Relaxed structures: Fm-3m Ag(111) on P212121 ZnO2H2(001)

10 cells of Ag(111) on 3 of ZnO2H2(001), with [1-21] along [010]; the film is strained by +1.2% and −1.0% in the plane and +0.1% along its normal. The learned potential PET-MAD placed the film on the substrate, for up to three pairs of terminations. DFT then relaxed up to 6 Å on each side of the interface, with the rest of the substrate held and the rest of the film rigid, and the same atoms of each slab alone.

The interface (Ag50H60O60Zn30), relaxed in r2SCAN+rVV10:
200
Lattice="0 5.0583 0 -14.296 0 0 0 0 44.8" pbc="T T F"
O -10.182 2.112 6.755
O -5.417 2.112 6.755
O -0.651 2.112 6.755
H -14.039 2.001 7.076
H -9.274 2.001 7.076
H -4.508 2.001 7.076
H -10.668 3.343 7.437
H -5.903 3.343 7.437
H -1.137 3.343 7.437
Zn -11.169 0.792 7.561
Zn -6.404 0.792 7.561
Zn -1.639 0.792 7.561
O -11.047 4.066 8.075
O -6.281 4.066 8.075
O -1.516 4.066 8.075
O -12.685 1.563 8.482
O -7.92 1.563 8.482
O -3.155 1.563 8.482
H -13.114 0.875 9.042
H -8.348 0.875 9.042
H -3.583 0.875 9.042
H -9.708 4.262 9.072
H -4.942 4.262 9.072
H -0.177 4.262 9.072
Zn -12.271 3.237 9.366
Zn -7.505 3.237 9.366
Zn -2.74 3.237 9.366
O -13.756 4.454 9.729
O -8.991 4.454 9.729
O -4.226 4.454 9.729
O -11.376 3.112 11.103
O -6.611 3.112 11.103
O -1.846 3.112 11.103
Zn -9.874 4.324 11.465
Zn -5.109 4.324 11.465
Zn -0.344 4.324 11.465
H -10.743 1.645 11.691
H -5.978 1.645 11.691
H -1.213 1.645 11.691
H -12.092 3.228 11.781
H -7.327 3.228 11.781
H -2.562 3.228 11.781
O -10.393 0.943 12.294
O -5.628 0.943 12.294
O -0.863 0.943 12.294
O -13.433 3.472 12.763
O -8.668 3.472 12.763
O -3.903 3.472 12.763
H -11.734 0.699 13.277
H -6.969 0.699 13.277
H -2.203 0.699 13.277
H -13.081 4.183 13.361
H -8.315 4.183 13.361
H -3.55 4.183 13.361
Zn -13.952 1.797 13.592
Zn -9.187 1.797 13.592
Zn -4.421 1.797 13.592
O -12.457 0.576 13.95
O -7.691 0.576 13.95
O -2.926 0.576 13.95
O -10.074 1.953 15.328
O -5.309 1.953 15.328
O -0.543 1.953 15.328
Zn -11.569 0.732 15.685
Zn -6.804 0.732 15.685
Zn -2.039 0.732 15.685
H -10.698 3.404 15.916
H -5.933 3.404 15.916
H -1.167 3.404 15.916
H -14.117 1.83 16.001
H -9.351 1.83 16.001
H -4.586 1.83 16.001
O -11.051 4.115 16.514
O -6.285 4.115 16.514
O -1.52 4.115 16.514
O -12.776 1.586 16.984
O -8.011 1.586 16.984
O -3.245 1.586 16.984
H -9.71 4.359 17.497
H -4.945 4.359 17.497
H -0.179 4.359 17.497
H -13.128 0.875 17.581
H -8.363 0.875 17.581
H -3.598 0.875 17.581
Zn -12.257 3.261 17.813
Zn -7.492 3.261 17.813
Zn -2.727 3.261 17.813
O -13.752 4.482 18.17
O -8.987 4.482 18.17
O -4.222 4.482 18.17
O -11.37 3.106 19.548
O -6.605 3.106 19.548
O -1.839 3.106 19.548
Zn -9.875 4.326 19.905
Zn -5.109 4.326 19.905
Zn -0.344 4.326 19.905
H -10.746 1.654 20.136
H -5.981 1.654 20.136
H -1.215 1.654 20.136
H -12.092 3.228 20.221
H -7.327 3.228 20.221
H -2.562 3.228 20.221
O -10.393 0.943 20.734
O -5.628 0.943 20.734
O -0.863 0.943 20.734
O -13.433 3.472 21.204
O -8.668 3.472 21.204
O -3.903 3.472 21.204
H -2.235 0.715 21.735
H -11.746 0.699 21.765
H -6.994 0.715 21.767
H -13.091 4.173 21.81
H -8.33 4.172 21.812
H -3.565 4.176 21.808
Zn -13.951 1.797 22.023
Zn -9.211 1.803 22.043
Zn -4.447 1.808 22.036
O -12.468 0.579 22.431
O -7.706 0.604 22.445
O -2.945 0.602 22.415
O -0.544 2.021 23.747
O -10.133 1.949 23.764
O -5.337 2.043 23.761
Zn -2.024 0.805 24.12
Zn -11.6 0.723 24.177
Zn -6.813 0.828 24.171
H -14.125 1.895 24.42
H -9.399 1.908 24.425
H -4.6 1.954 24.413
H -1.179 3.475 24.387
H -10.838 3.386 24.457
H -5.979 3.515 24.472
O -1.526 4.188 24.981
O -11.208 4.082 25.052
O -6.33 4.22 25.069
O -12.812 1.608 25.448
O -3.208 1.739 25.371
O -8.02 1.755 25.408
H -8.438 1.005 25.929
H -3.607 0.99 25.915
H -9.829 4.442 25.95
H -13.192 0.87 26.001
H -0.232 4.397 25.963
H -4.982 4.496 26.038
Zn -7.584 3.389 26.326
Zn -2.771 3.371 26.252
Zn -12.362 3.228 26.399
O -9.014 4.696 26.451
O -4.125 4.722 26.479
O -13.801 4.553 26.628
Ag -5.112 2.104 28.623
Ag -2.218 2.137 28.632
Ag -10.837 2.167 28.582
Ag -6.517 4.603 28.644
Ag -0.818 4.651 28.571
Ag -13.65 2.118 28.666
Ag -7.914 2.114 28.674
Ag -3.671 4.647 28.706
Ag -12.188 4.667 28.721
Ag -9.386 4.69 28.663
Ag -2.21 0.444 30.948
Ag -13.674 0.455 30.981
Ag -10.784 0.476 30.98
Ag -7.943 0.451 30.982
Ag -5.086 0.459 30.985
Ag -12.231 2.985 30.997
Ag -9.375 2.987 30.971
Ag -6.503 2.986 30.998
Ag -3.655 2.969 30.985
Ag -0.792 2.99 30.972
Ag -12.229 1.311 33.317
Ag -9.369 1.311 33.317
Ag -6.51 1.311 33.317
Ag -3.651 1.311 33.317
Ag -0.792 1.311 33.317
Ag -13.658 3.84 33.317
Ag -10.799 3.84 33.317
Ag -7.94 3.84 33.317
Ag -5.08 3.84 33.317
Ag -2.221 3.84 33.317
Ag -13.657 2.165 35.667
Ag -10.798 2.165 35.667
Ag -7.938 2.165 35.667
Ag -5.079 2.165 35.667
Ag -2.22 2.165 35.667
Ag -12.227 4.694 35.667
Ag -9.368 4.694 35.667
Ag -6.509 4.694 35.667
Ag -3.65 4.694 35.667
Ag -0.79 4.694 35.667
Ag -13.657 0.483 38.026
Ag -10.798 0.483 38.026
Ag -7.938 0.483 38.026
Ag -5.079 0.483 38.026
Ag -2.22 0.483 38.026
Ag -12.227 3.013 38.026
Ag -9.368 3.013 38.026
Ag -6.509 3.013 38.026
Ag -3.65 3.013 38.026
Ag -0.79 3.013 38.026

The strained slab of Fm-3m Ag(111) alone (Ag50), relaxed in r2SCAN+rVV10:
50
Lattice="0 5.0583 0 -14.296 0 0 0 0 23.04" pbc="T T F"
Ag -13.66 2.131 6.852
Ag -10.801 2.13 6.853
Ag -7.942 2.128 6.852
Ag -5.083 2.13 6.852
Ag -2.223 2.131 6.853
Ag -12.231 4.66 6.852
Ag -9.372 4.658 6.852
Ag -6.512 4.658 6.853
Ag -3.653 4.659 6.852
Ag -0.794 4.66 6.852
Ag -13.659 0.465 9.185
Ag -10.8 0.464 9.185
Ag -7.941 0.463 9.185
Ag -5.082 0.464 9.185
Ag -2.223 0.465 9.185
Ag -12.229 2.994 9.185
Ag -9.37 2.993 9.186
Ag -6.511 2.992 9.186
Ag -3.652 2.993 9.186
Ag -0.793 2.994 9.186
Ag -12.231 1.325 11.52
Ag -9.372 1.325 11.52
Ag -6.513 1.325 11.52
Ag -3.654 1.325 11.52
Ag -0.795 1.325 11.52
Ag -13.661 3.854 11.52
Ag -10.802 3.854 11.52
Ag -7.942 3.854 11.52
Ag -5.083 3.854 11.52
Ag -2.224 3.854 11.52
Ag -13.66 2.18 13.869
Ag -10.8 2.18 13.869
Ag -7.941 2.18 13.869
Ag -5.082 2.18 13.869
Ag -2.223 2.18 13.869
Ag -12.23 4.709 13.869
Ag -9.371 4.709 13.869
Ag -6.512 4.709 13.869
Ag -3.652 4.709 13.869
Ag -0.793 4.709 13.869
Ag -13.66 0.498 16.228
Ag -10.8 0.498 16.228
Ag -7.941 0.498 16.228
Ag -5.082 0.498 16.228
Ag -2.223 0.498 16.228
Ag -12.23 3.027 16.228
Ag -9.371 3.027 16.228
Ag -6.512 3.027 16.228
Ag -3.652 3.027 16.228
Ag -0.793 3.027 16.228
